Relaxed structures from a DFT study of the (212) twin boundary in β-Sn

They can include metastable forms and reference structures, such as a clean host or a free molecule. Learned potentials proposed many of the starting structures, and made any amorphous part.

One form of the boundary (Sn84), relaxed in r2SCAN:
84
Lattice="6.6919 0 0 1.5194 12.0961 0 0 0 29.1135" pbc="T T T"
Sn 5.791 1.097 0.307
Sn 6.93 10.151 0.269
Sn 2.052 0.873 1.016
Sn 2.394 3.88 0.966
Sn 5.689 6.702 1.708
Sn 5.242 3.664 1.893
Sn 2.246 6.547 2.517
Sn 2.264 9.576 2.471
Sn 5.205 9.551 2.734
Sn 4.329 0.415 3.004
Sn 0.995 3.199 3.663
Sn 0.584 0.151 3.779
Sn 6.65 5.874 4.635
Sn 3.81 3.02 4.671
Sn 7.152 8.794 4.818
Sn 3.681 6.112 5.194
Sn 2.921 0.064 5.937
Sn 6.392 2.746 6.312
Sn 4.569 9.068 6.46
Sn 7.41 11.922 6.496
Sn 1.344 6.199 7.352
Sn 1.754 9.247 7.467
Sn 5.088 6.463 8.127
Sn 4.446 3.503 8.397
Sn 1.486 0.499 8.614
Sn 1.504 3.528 8.66
Sn 6.002 9.712 9.238
Sn 4.93 0.654 9.423
Sn 2.812 6.921 10.115
Sn 3.153 9.928 10.165
Sn 6.551 7.145 10.824
Sn 6.17 4.103 10.862
Sn 3.099 4.228 11.508
Sn 2.733 1.202 11.558
Sn 6.46 1.312 12.012
Sn 7.571 10.399 12.091
Sn 4.307 7.567 12.841
Sn 4.664 10.577 12.847
Sn 1.4 7.745 13.597
Sn 0.992 4.736 13.676
Sn 4.718 4.846 14.13
Sn 4.353 1.82 14.18
Sn 1.281 1.945 14.825
Sn 2.42 10.999 14.863
Sn 5.818 8.216 15.523
Sn 6.159 11.223 15.573
Sn 2.522 5.394 16.264
Sn 2.969 8.432 16.449
Sn 5.947 2.52 17.027
Sn 5.966 5.549 17.074
Sn 3.006 2.545 17.29
Sn 3.882 11.681 17.561
Sn 7.216 8.897 18.22
Sn 7.627 11.945 18.336
Sn 1.561 6.222 19.192
Sn 4.402 9.076 19.227
Sn 1.059 3.302 19.375
Sn 4.53 5.985 19.751
Sn 5.29 12.033 20.493
Sn 1.819 9.35 20.869
Sn 3.642 3.028 21.017
Sn 0.802 0.174 21.053
Sn 6.868 5.897 21.909
Sn 6.457 2.849 22.024
Sn 3.123 5.633 22.684
Sn 3.766 8.593 22.954
Sn 6.707 8.568 23.217
Sn 6.725 11.597 23.17
Sn 2.21 2.384 23.795
Sn 3.282 11.442 23.98
Sn 5.058 2.168 24.721
Sn 5.399 5.175 24.672
Sn 1.661 4.951 25.381
Sn 2.041 7.993 25.419
Sn 5.112 7.868 26.065
Sn 5.478 10.894 26.115
Sn 0.64 1.697 26.648
Sn 1.752 10.784 26.569
Sn 3.548 1.519 27.404
Sn 3.904 4.529 27.398
Sn 6.811 4.351 28.154
Sn 7.219 7.36 28.233
Sn 3.493 7.25 28.687
Sn 3.859 10.277 28.736

One form of the boundary (Sn84), relaxed in r2SCAN:
84
Lattice="6.6919 0 0 1.5194 12.0961 0 0 0 29.1108" pbc="T T T"
Sn 4.225 10.398 0.724
Sn 3.115 1.31 0.801
Sn 6.08 1.2 1.256
Sn 6.445 4.228 1.305
Sn 2.825 4.1 1.951
Sn 3.206 7.143 1.988
Sn 6.501 9.926 2.648
Sn 6.158 6.918 2.701
Sn 1.585 0.65 3.39
Sn 2.657 9.708 3.576
Sn 4.838 0.495 4.202
Sn 4.852 3.524 4.152
Sn 1.102 3.498 4.417
Sn 1.746 6.458 4.686
Sn 5.103 9.242 5.347
Sn 4.692 6.193 5.463
Sn 4.067 11.916 6.315
Sn 1.226 9.061 6.354
Sn 3.05 2.739 6.5
Sn 6.272 0.057 6.878
Sn 7.032 6.105 7.618
Sn 3.81 8.787 7.996
Sn 0.466 3.013 8.141
Sn 3.307 5.868 8.181
Sn 3.932 0.145 9.033
Sn 4.343 3.194 9.149
Sn 0.986 0.41 9.81
Sn 1.861 9.546 10.079
Sn 5.598 6.543 10.293
Sn 5.612 9.572 10.344
Sn 1.897 3.66 10.919
Sn 2.345 6.698 11.106
Sn 5.399 0.87 11.794
Sn 5.741 3.878 11.847
Sn 2.446 1.095 12.507
Sn 3.584 10.148 12.544
Sn 6.84 7.248 13.239
Sn 7.205 10.276 13.19
Sn 3.874 7.358 13.694
Sn 3.466 4.35 13.772
Sn 0.2 1.519 14.521
Sn 7.251 4.529 14.53
Sn 3.986 1.698 15.279
Sn 5.096 10.786 15.357
Sn 2.131 10.896 15.812
Sn 1.766 7.868 15.861
Sn 5.005 4.953 16.544
Sn 5.387 7.996 16.507
Sn 1.711 2.17 17.204
Sn 2.053 5.178 17.257
Sn 6.626 11.446 17.945
Sn 5.555 2.388 18.132
Sn 3.359 8.572 18.707
Sn 3.373 11.601 18.758
Sn 7.11 8.598 18.972
Sn 6.465 5.638 19.241
Sn 3.108 2.854 19.902
Sn 3.52 5.903 20.018
Sn 4.144 0.18 20.87
Sn 6.985 3.035 20.91
Sn 5.161 9.357 21.056
Sn 1.939 12.039 21.433
Sn 1.18 5.991 22.173
Sn 4.402 3.309 22.551
Sn 4.904 6.228 22.736
Sn 7.745 9.083 22.697
Sn 4.279 11.951 23.588
Sn 3.868 8.902 23.704
Sn 7.225 11.686 24.365
Sn 6.35 2.55 24.634
Sn 2.613 5.553 24.849
Sn 2.6 2.524 24.899
Sn 6.314 8.436 25.475
Sn 5.866 5.398 25.661
Sn 2.813 11.226 26.35
Sn 2.47 8.218 26.403
Sn 4.627 1.948 27.1
Sn 5.765 11.001 27.063
Sn 1.006 1.82 27.746
Sn 1.372 4.848 27.795
Sn 4.337 4.738 28.25
Sn 4.746 7.746 28.327
Sn 0.96 7.567 29.085
Sn 8.011 10.577 29.077

One form of the boundary (Sn84), relaxed in r2SCAN:
84
Lattice="6.6919 0 0 1.5194 12.0961 0 0 0 29.1137" pbc="T T T"
Sn 7.571 10.399 0.726
Sn 6.46 1.312 0.805
Sn 2.733 1.202 1.259
Sn 3.099 4.228 1.309
Sn 6.17 4.103 1.954
Sn 6.551 7.145 1.993
Sn 2.812 6.921 2.702
Sn 3.153 9.928 2.652
Sn 4.93 0.654 3.393
Sn 6.002 9.712 3.578
Sn 1.486 0.499 4.203
Sn 1.504 3.528 4.156
Sn 4.446 3.503 4.419
Sn 5.088 6.463 4.69
Sn 1.754 9.247 5.349
Sn 1.344 6.199 5.465
Sn 7.41 11.922 6.321
Sn 4.569 9.068 6.356
Sn 6.392 2.746 6.504
Sn 2.922 0.064 6.88
Sn 3.681 6.112 7.622
Sn 7.152 8.794 7.998
Sn 3.81 3.02 8.146
Sn 6.65 5.874 8.182
Sn 0.584 0.151 9.038
Sn 0.995 3.199 9.153
Sn 4.329 0.415 9.813
Sn 5.205 9.551 10.083
Sn 2.246 6.547 10.299
Sn 2.264 9.576 10.346
Sn 5.242 3.664 10.924
Sn 5.689 6.702 11.109
Sn 2.052 0.873 11.801
Sn 2.394 3.88 11.85
Sn 5.791 1.097 12.51
Sn 6.93 10.151 12.548
Sn 3.493 7.25 13.244
Sn 3.859 10.277 13.194
Sn 7.219 7.36 13.698
Sn 6.811 4.351 13.777
Sn 3.548 1.519 14.527
Sn 3.904 4.529 14.533
Sn 0.64 1.697 15.283
Sn 1.752 10.784 15.362
Sn 5.478 10.894 15.816
Sn 5.112 7.868 15.866
Sn 1.661 4.951 16.549
Sn 2.041 7.993 16.511
Sn 5.058 2.168 17.209
Sn 5.399 5.175 17.259
Sn 3.282 11.442 17.95
Sn 2.21 2.384 18.135
Sn 6.707 8.568 18.713
Sn 6.725 11.597 18.76
Sn 3.766 8.593 18.976
Sn 3.123 5.633 19.247
Sn 6.457 2.849 19.906
Sn 6.868 5.897 20.022
Sn 0.802 0.174 20.878
Sn 3.642 3.028 20.913
Sn 1.819 9.35 21.061
Sn 5.29 12.033 21.437
Sn 4.53 5.985 22.179
Sn 1.059 3.302 22.555
Sn 1.561 6.222 22.738
Sn 4.402 9.076 22.703
Sn 7.627 11.945 23.595
Sn 7.216 8.897 23.71
Sn 3.882 11.681 24.37
Sn 3.006 2.545 24.64
Sn 5.947 2.52 24.903
Sn 5.966 5.549 24.856
Sn 2.969 8.432 25.481
Sn 2.522 5.394 25.666
Sn 5.818 8.216 26.407
Sn 6.159 11.223 26.358
Sn 1.281 1.945 27.105
Sn 2.42 10.999 27.067
Sn 4.353 1.82 27.751
Sn 4.718 4.846 27.801
Sn 0.992 4.736 28.255
Sn 1.4 7.745 28.334
Sn 4.307 7.567 29.09
Sn 4.664 10.577 29.084

One form of the boundary (Sn84), relaxed in r2SCAN:
84
Lattice="6.6919 0 0 1.5194 12.0961 0 0 0 29.5684" pbc="T T T"
Sn 6.149 1.153 0.738
Sn 7.209 10.245 0.714
Sn 2.753 3.994 1.347
Sn 2.401 0.988 1.372
Sn 6.066 6.902 1.985
Sn 5.739 3.844 2.107
Sn 2.39 6.717 2.638
Sn 2.799 9.738 2.641
Sn 5.675 9.642 3.334
Sn 4.665 0.557 3.376
Sn 1.202 3.264 4.236
Sn 1.025 0.172 4.309
Sn 4.131 3.318 4.69
Sn 4.584 6.33 4.701
Sn 0.785 6.035 5.228
Sn 1.272 9.002 5.159
Sn 6.215 2.574 6.689
Sn 3.957 8.554 6.689
Sn 4.324 11.505 6.689
Sn 7.27 11.725 6.689
Sn 0.785 6.035 8.15
Sn 1.272 9.002 8.219
Sn 4.131 3.318 8.689
Sn 4.584 6.33 8.677
Sn 1.025 0.172 9.07
Sn 1.202 3.264 9.142
Sn 4.665 0.557 10.002
Sn 5.675 9.642 10.044
Sn 2.39 6.717 10.74
Sn 2.799 9.738 10.737
Sn 5.739 3.844 11.271
Sn 6.066 6.902 11.393
Sn 2.401 0.988 12.007
Sn 2.753 3.994 12.031
Sn 6.149 1.153 12.641
Sn 7.209 10.245 12.664
Sn 3.932 7.43 13.489
Sn 4.29 10.455 13.51
Sn 7.251 4.533 14.081
Sn 0.96 7.563 14.082
Sn 3.921 1.641 14.653
Sn 4.279 4.666 14.674
Sn 1.003 1.851 15.498
Sn 2.062 10.943 15.522
Sn 5.458 8.102 16.131
Sn 5.81 11.108 16.156
Sn 2.145 5.194 16.77
Sn 2.472 8.252 16.891
Sn 5.412 2.358 17.426
Sn 5.821 5.379 17.422
Sn 2.536 2.455 18.118
Sn 3.546 11.539 18.16
Sn 7.009 8.833 19.021
Sn 7.186 11.924 19.093
Sn 3.627 5.766 19.485
Sn 4.08 8.778 19.474
Sn 6.94 3.094 19.943
Sn 7.426 6.061 20.012
Sn 0.941 0.371 21.473
Sn 3.887 0.591 21.473
Sn 4.254 3.542 21.473
Sn 1.996 9.522 21.473
Sn 7.426 6.061 22.934
Sn 6.94 3.094 23.003
Sn 3.627 5.766 23.462
Sn 4.08 8.778 23.473
Sn 7.009 8.833 23.926
Sn 7.186 11.924 23.854
Sn 2.536 2.455 24.828
Sn 3.546 11.539 24.786
Sn 5.412 2.358 25.521
Sn 5.821 5.379 25.524
Sn 2.472 8.252 26.055
Sn 2.145 5.194 26.177
Sn 5.458 8.102 26.815
Sn 5.81 11.108 26.791
Sn 1.003 1.851 27.449
Sn 2.062 10.943 27.425
Sn 3.921 1.641 28.294
Sn 4.279 4.666 28.273
Sn 7.251 4.533 28.866
Sn 0.96 7.563 28.865
Sn 4.29 10.455 29.437
Sn 3.932 7.43 29.458

One form of the boundary (Sn84), relaxed in r2SCAN:
84
Lattice="6.6919 0 0 1.5194 12.0961 0 0 0 29.0745" pbc="T T T"
Sn 2.373 1.458 0.695
Sn 3.564 10.53 0.664
Sn 5.358 1.259 1.358
Sn 5.716 4.268 1.372
Sn 1.988 4.122 2.088
Sn 2.283 7.124 2.13
Sn 5.28 6.979 2.684
Sn 5.626 9.967 2.823
Sn 1.873 9.921 3.239
Sn 0.857 0.797 3.463
Sn 3.854 0.625 4.08
Sn 4.229 3.656 4.122
Sn 0.46 3.537 4.684
Sn 7.424 6.578 4.861
Sn 3.998 9.401 5.337
Sn 3.735 6.335 5.472
Sn 7.402 12.067 6.249
Sn 7.697 9.148 6.446
Sn 2.671 2.957 6.608
Sn 2.183 0.012 6.756
Sn 5.788 5.785 7.668
Sn 5.155 8.686 8.008
Sn 2.03 5.647 8.094
Sn 4.729 3.21 8.812
Sn 4.603 0.156 8.982
Sn 0.943 2.742 9.073
Sn 2.42 9.139 9.144
Sn 3.188 11.997 9.877
Sn 6.467 9.619 10.526
Sn 5.892 6.596 10.654
Sn 2.934 6.736 10.916
Sn 2.929 3.708 11.187
Sn 6.079 0.796 11.835
Sn 6.449 3.832 11.82
Sn 3.142 0.954 12.469
Sn 4.287 10.036 12.572
Sn 1.031 7.183 13.222
Sn 1.35 10.183 13.159
Sn 4.719 7.312 13.832
Sn 4.285 4.332 13.987
Sn 0.948 1.431 14.513
Sn 1.301 4.435 14.479
Sn 4.647 1.566 15.201
Sn 5.838 10.638 15.233
Sn 2.495 7.828 15.909
Sn 2.853 10.837 15.895
Sn 6.223 7.974 16.626
Sn 5.929 4.972 16.667
Sn 2.931 5.117 17.221
Sn 2.585 2.129 17.361
Sn 6.338 2.175 17.776
Sn 7.354 11.299 18
Sn 4.358 11.471 18.617
Sn 3.982 8.44 18.659
Sn 7.751 8.559 19.221
Sn 0.787 5.518 19.399
Sn 4.214 2.695 19.874
Sn 4.477 5.762 20.009
Sn 0.809 0.029 20.786
Sn 0.515 2.948 20.983
Sn 5.54 9.139 21.145
Sn 6.029 12.084 21.293
Sn 2.423 6.311 22.205
Sn 3.056 3.41 22.545
Sn 6.181 6.449 22.631
Sn 3.482 8.886 23.349
Sn 3.608 11.94 23.519
Sn 7.268 9.354 23.611
Sn 5.791 2.957 23.682
Sn 5.023 0.099 24.414
Sn 1.745 2.477 25.064
Sn 2.319 5.501 25.191
Sn 5.277 5.361 25.453
Sn 5.282 8.388 25.725
Sn 1.763 8.264 26.357
Sn 2.132 11.3 26.373
Sn 5.069 11.142 27.006
Sn 3.925 2.06 27.109
Sn 6.861 1.913 27.696
Sn 7.18 4.913 27.76
Sn 3.492 4.785 28.369
Sn 3.926 7.764 28.525
Sn 6.91 7.661 29.016
Sn 7.263 10.665 29.05

One form of the boundary (Sn86), relaxed in r2SCAN:
86
Lattice="6.6919 0 0 1.5194 12.0961 0 0 0 29.9222" pbc="T T T"
Sn 3.478 10.632 0.385
Sn 3.073 7.604 0.491
Sn 6.443 10.525 1.103
Sn 5.259 1.423 1.282
Sn 1.536 1.225 1.887
Sn 1.868 4.266 1.896
Sn 5.287 7.114 2.495
Sn 4.823 4.102 2.668
Sn 1.981 9.994 3.094
Sn 1.534 6.982 3.216
Sn 4.919 9.823 3.825
Sn 3.716 0.75 3.957
Sn 7.024 3.53 4.679
Sn 6.696 0.519 4.775
Sn 3.851 6.526 5.165
Sn 3.263 3.497 5.289
Sn 7.185 9.393 5.805
Sn 6.772 6.271 5.892
Sn 3.381 9.151 6.591
Sn 3.753 12.034 6.759
Sn 5.414 2.693 7.206
Sn 6.618 11.864 7.445
Sn 2.35 5.481 7.816
Sn 5.719 8.206 8.223
Sn 2.021 8.176 9.099
Sn 0.679 3.501 9.257
Sn 5.008 5.562 9.265
Sn 1.639 0.233 9.653
Sn 3.653 2.474 9.855
Sn 5.518 0.189 10.488
Sn 6.431 9.417 10.912
Sn 3.494 9.736 11.228
Sn 3.293 6.532 11.524
Sn 6.554 3.712 12.106
Sn 7.011 6.681 12.128
Sn 3.106 0.713 12.696
Sn 3.627 3.742 12.651
Sn 0.199 0.96 13.297
Sn 1.506 10.039 13.493
Sn 4.746 7.202 14.156
Sn 5.203 10.176 14.197
Sn 1.391 4.284 14.738
Sn 1.782 7.31 14.771
Sn 4.733 1.464 15.346
Sn 5.139 4.492 15.452
Sn 1.768 1.571 16.064
Sn 2.952 10.673 16.243
Sn 6.675 10.871 16.848
Sn 6.344 7.83 16.857
Sn 2.924 4.982 17.456
Sn 3.388 7.994 17.629
Sn 6.23 2.102 18.055
Sn 6.678 5.114 18.177
Sn 3.293 2.273 18.786
Sn 4.495 11.346 18.918
Sn 1.187 8.566 19.64
Sn 1.515 11.577 19.736
Sn 4.36 5.57 20.127
Sn 4.948 8.599 20.251
Sn 1.026 2.703 20.766
Sn 1.439 5.825 20.853
Sn 4.83 2.945 21.552
Sn 4.458 0.062 21.72
Sn 2.798 9.403 22.167
Sn 1.593 0.232 22.406
Sn 5.861 6.615 22.777
Sn 2.492 3.89 23.184
Sn 6.19 3.92 24.06
Sn 3.203 6.534 24.226
Sn 7.532 8.595 24.218
Sn 6.573 11.863 24.614
Sn 4.559 9.622 24.816
Sn 2.694 11.907 25.449
Sn 1.78 2.679 25.873
Sn 4.717 2.36 26.189
Sn 4.919 5.564 26.485
Sn 1.2 5.415 27.089
Sn 1.657 8.385 27.068
Sn 4.584 8.354 27.612
Sn 5.105 11.383 27.657
Sn 8.012 11.136 28.258
Sn 6.705 2.057 28.454
Sn 3.465 4.894 29.118
Sn 3.008 1.92 29.158
Sn 6.429 4.786 29.732
Sn 6.82 7.812 29.699

The cleaved cell (Sn84), relaxed in r2SCAN:
84
Lattice="6.6919 0 0 1.5194 12.0961 0 0 0 42.1135" pbc="T T F"
Sn 6.314 5.524 6.576
Sn 6.808 8.493 7.109
Sn 2.861 2.737 7.981
Sn 3.739 5.545 8.046
Sn 6.633 3.068 8.326
Sn 6.31 0.005 8.756
Sn 4.643 9.102 9.017
Sn 3.357 0.015 9.086
Sn 1.032 6.277 9.183
Sn 1.704 9.255 9.585
Sn 4.51 3.471 10.526
Sn 4.972 6.519 10.629
Sn 1.492 3.606 10.964
Sn 1.311 0.595 11.236
Sn 4.918 0.637 11.707
Sn 6.08 9.738 11.654
Sn 2.788 6.952 12.561
Sn 3.151 9.981 12.576
Sn 6.562 7.184 13.227
Sn 6.129 4.179 13.276
Sn 2.747 1.282 13.952
Sn 3.166 4.289 13.955
Sn 6.445 1.375 14.447
Sn 7.643 10.465 14.594
Sn 4.269 7.613 15.198
Sn 4.673 10.64 15.208
Sn 0.945 4.772 15.998
Sn 1.371 7.795 16.021
Sn 4.333 1.896 16.643
Sn 4.66 4.933 16.604
Sn 1.208 2.005 17.22
Sn 2.431 11.054 17.294
Sn 5.79 8.256 17.924
Sn 6.152 11.271 18.03
Sn 2.395 5.451 18.643
Sn 2.947 8.459 18.845
Sn 5.945 2.57 19.476
Sn 6.026 5.61 19.516
Sn 2.987 2.629 19.659
Sn 3.847 11.769 19.98
Sn 7.199 8.96 20.622
Sn 7.572 12.009 20.817
Sn 4.39 9.144 21.638
Sn 1.623 6.286 21.655
Sn 1.113 3.377 21.8
Sn 4.602 6.034 22.2
Sn 5.202 12.044 22.891
Sn 1.84 9.309 23.28
Sn 3.676 3.046 23.429
Sn 0.735 0.127 23.575
Sn 6.901 5.905 24.343
Sn 6.507 2.845 24.405
Sn 3.159 5.622 25.117
Sn 3.816 8.548 25.38
Sn 6.564 11.585 25.571
Sn 6.772 8.58 25.678
Sn 2.236 2.376 26.215
Sn 3.387 11.418 26.415
Sn 5.111 2.125 27.136
Sn 5.445 5.152 27.111
Sn 1.725 4.942 27.824
Sn 2.077 7.98 27.886
Sn 5.136 7.895 28.424
Sn 5.556 10.902 28.591
Sn 1.846 10.807 28.989
Sn 0.706 1.726 29.062
Sn 3.615 1.56 29.739
Sn 3.986 4.576 29.807
Sn 6.894 4.307 30.652
Sn 7.292 7.299 30.726
Sn 3.626 7.249 31.159
Sn 3.813 10.254 31.195
Sn 5.76 1.001 31.711
Sn 6.761 10.034 32.078
Sn 2.589 3.873 32.664
Sn 1.903 0.853 32.944
Sn 5.511 3.644 33.288
Sn 5.726 6.704 33.319
Sn 1.998 6.668 33.713
Sn 2.529 9.72 33.907
Sn 4.464 0.081 34.279
Sn 5.354 9.315 34.758
Sn 1.041 3.024 35.123
Sn 0.447 0.074 35.538

The cleaved cell (Sn84), relaxed in r2SCAN:
84
Lattice="6.6919 0 0 1.5194 12.0961 0 0 0 42.1135" pbc="T T F"
Sn 0.465 2.067 6.718
Sn 1.222 6.399 6.877
Sn 1.837 9.326 7.447
Sn 4.773 3.408 7.949
Sn 5.376 6.296 8.372
Sn 1.853 3.947 8.502
Sn 1.23 0.494 9.064
Sn 6.329 9.844 9.333
Sn 4.893 0.783 9.386
Sn 2.671 7.022 9.472
Sn 3.419 9.903 10.03
Sn 6.054 4.167 10.684
Sn 6.611 7.216 10.942
Sn 3.109 4.319 11.321
Sn 2.836 1.351 11.585
Sn 6.534 1.371 11.926
Sn 7.678 10.462 12.014
Sn 4.394 7.658 12.848
Sn 4.793 10.714 12.872
Sn 1.085 4.83 13.493
Sn 1.496 7.861 13.521
Sn 4.386 2.001 14.234
Sn 4.809 5.01 14.222
Sn 1.244 2.045 14.822
Sn 2.515 11.082 14.842
Sn 5.903 8.322 15.437
Sn 6.234 11.347 15.578
Sn 2.48 5.55 16.194
Sn 3.088 8.54 16.45
Sn 6.143 5.648 16.968
Sn 6.127 2.61 17.186
Sn 3.169 2.735 17.155
Sn 3.908 11.914 17.52
Sn 7.316 8.981 18.13
Sn 7.626 11.991 18.407
Sn 4.485 9.163 19.168
Sn 1.799 6.274 19.285
Sn 1.377 3.366 19.427
Sn 4.813 6.217 19.648
Sn 5.191 11.92 20.432
Sn 1.947 9.109 20.826
Sn 2.24 12.062 21.145
Sn 3.628 2.766 21.337
Sn 6.553 2.705 21.923
Sn 6.89 5.775 21.922
Sn 3.231 5.527 22.527
Sn 3.771 8.422 23.094
Sn 6.547 11.474 23.14
Sn 6.749 8.489 23.182
Sn 2.183 2.184 23.929
Sn 3.37 11.309 23.945
Sn 5.187 2.013 24.715
Sn 5.395 5.026 24.714
Sn 1.765 4.871 25.231
Sn 1.917 7.86 25.48
Sn 5.154 7.777 25.985
Sn 5.479 10.794 26.169
Sn 1.811 10.692 26.491
Sn 0.506 1.536 26.967
Sn 3.524 1.445 27.355
Sn 3.822 4.429 27.456
Sn 6.818 4.365 27.869
Sn 7.131 7.292 28.339
Sn 3.449 7.208 28.529
Sn 3.694 10.195 28.856
Sn 6.726 10.153 29.191
Sn 5.628 0.967 29.538
Sn 2.001 0.819 30.167
Sn 2.15 3.812 30.307
Sn 5.375 3.697 30.69
Sn 5.4 6.67 30.967
Sn 2.111 6.607 31.389
Sn 2.06 9.583 31.534
Sn 5.408 9.476 31.928
Sn 3.865 0.295 32.705
Sn 0.389 0.26 32.908
Sn 0.579 3.239 32.999
Sn 3.583 3.238 33.111
Sn 6.839 6.128 33.709
Sn 3.855 6.15 33.822
Sn 7.22 9.03 34.299
Sn 3.485 9.082 34.295
Sn 3.764 11.835 35.298
Sn 6.896 11.754 35.396
